Relaxed surfaces of ThCaBi2 (P4/mmm)

Miller indices refer to the conventional cell with roughly a = 4.6 Å, c = 6.4 Å. A slab's termination, or an adsorbate's site, needn't be the most stable one. Unless it was free, the lattice is the bulk crystal's, which may come from another functional.

A (110) slab (10 Bi, 5 Ca and 5 Th atoms), relaxed in r2SCAN:
20
Lattice="6.4345 0 0 0 6.536 0 0 0 28.6921" pbc="T T F"
Bi 3.217 3.268 7.532
Bi 0 0 7.816
Ca 3.217 0 7.941
Th 0 3.268 7.905
Ca 3.217 3.268 11.008
Th 0 0 11.057
Bi 3.217 0 11.124
Bi 0 3.268 11.077
Bi 0 0 14.346
Ca 3.217 0 14.346
Th 0 3.268 14.346
Bi 3.217 3.268 14.346
Th 0 0 17.635
Bi 3.217 0 17.568
Bi 0 3.268 17.615
Ca 3.217 3.268 17.684
Ca 3.217 0 20.751
Th 0 3.268 20.787
Bi 0 0 20.876
Bi 3.217 3.268 21.161

A (001) slab (4 Bi, 2 Ca and 2 Th atoms), relaxed in r2SCAN with the first 4 atoms held:
8
Lattice="4.6217 0 0 0 4.6217 0 0 0 25.2717" pbc="T T F"
Bi 0 0 11.027
Ca 2.311 2.311 11.027
Th 0 0 14.244
Bi 2.311 2.311 14.244
Bi 2.311 2.311 7.565
Th 0 0 7.994
Bi 0 0 17.43
Ca 2.311 2.311 17.469

A (100) slab (12 Bi, 6 Ca and 6 Th atoms), relaxed in r2SCAN:
24
Lattice="6.4345 0 0 0 9.2433 0 0 0 29.485" pbc="T T F"
Bi 3.217 0 7.632
Th 0 0 8.108
Bi 0 2.314 10.123
Bi 0 6.93 10.123
Ca 3.217 2.113 10.195
Ca 3.217 7.131 10.195
Th 0 4.622 12.348
Bi 3.217 4.622 12.28
Th 0 0 12.481
Bi 3.217 0 12.555
Bi 0 2.311 14.743
Ca 3.217 2.311 14.743
Bi 0 6.933 14.743
Ca 3.217 6.933 14.743
Bi 3.217 4.622 16.93
Th 0 4.622 17.004
Th 0 0 17.137
Bi 3.217 0 17.205
Ca 3.217 2.509 19.29
Ca 3.217 6.734 19.29
Bi 0 2.308 19.362
Bi 0 6.935 19.362
Th 0 4.622 21.377
Bi 3.217 4.622 21.853

A (210) slab (28 Bi, 14 Ca and 14 Th atoms), relaxed in r2SCAN:
56
Lattice="6.4345 0 0 0 20.6688 0 0 0 30.0881" pbc="T T F"
Bi 3.217 0.168 7.533
Th 0 0.327 7.976
Bi 0 13.487 8.811
Bi 0 3.242 8.896
Ca 3.217 3.122 9.016
Ca 3.217 13.644 9.051
Bi 3.217 16.737 9.559
Bi 3.217 6.278 9.699
Th 0 16.424 9.884
Th 0 6.222 10.079
Bi 0 19.668 10.826
Ca 3.217 19.728 10.767
Bi 0 9.225 10.978
Ca 3.217 9.146 11.176
Th 0 12.326 11.777
Bi 3.217 12.307 11.9
Th 0 2.101 11.984
Bi 3.217 2.09 12.017
Ca 3.217 15.537 12.783
Bi 0 15.5 12.901
Ca 3.217 5.189 13.008
Bi 0 5.172 13.066
Th 0 18.61 13.934
Bi 3.217 18.618 13.917
Th 0 8.306 14.102
Bi 3.217 8.212 14.226
Bi 0 1.033 15.044
Ca 3.217 1.033 15.044
Bi 0 11.368 15.044
Ca 3.217 11.368 15.044
Bi 3.217 14.523 15.862
Th 0 14.43 15.986
Th 0 4.126 16.154
Bi 3.217 4.118 16.171
Bi 0 17.564 17.022
Ca 3.217 17.547 17.08
Bi 0 7.235 17.187
Ca 3.217 7.198 17.306
Th 0 20.635 18.104
Bi 3.217 20.645 18.071
Bi 3.217 10.429 18.188
Th 0 10.41 18.311
Ca 3.217 13.59 18.912
Bi 0 13.511 19.11
Ca 3.217 3.007 19.321
Bi 0 3.068 19.262
Th 0 16.514 20.009
Th 0 6.311 20.204
Bi 3.217 16.458 20.389
Bi 3.217 5.999 20.529
Ca 3.217 9.092 21.037
Ca 3.217 19.614 21.073
Bi 0 19.493 21.193
Bi 0 9.248 21.277
Th 0 1.74 22.112
Bi 3.217 1.899 22.555
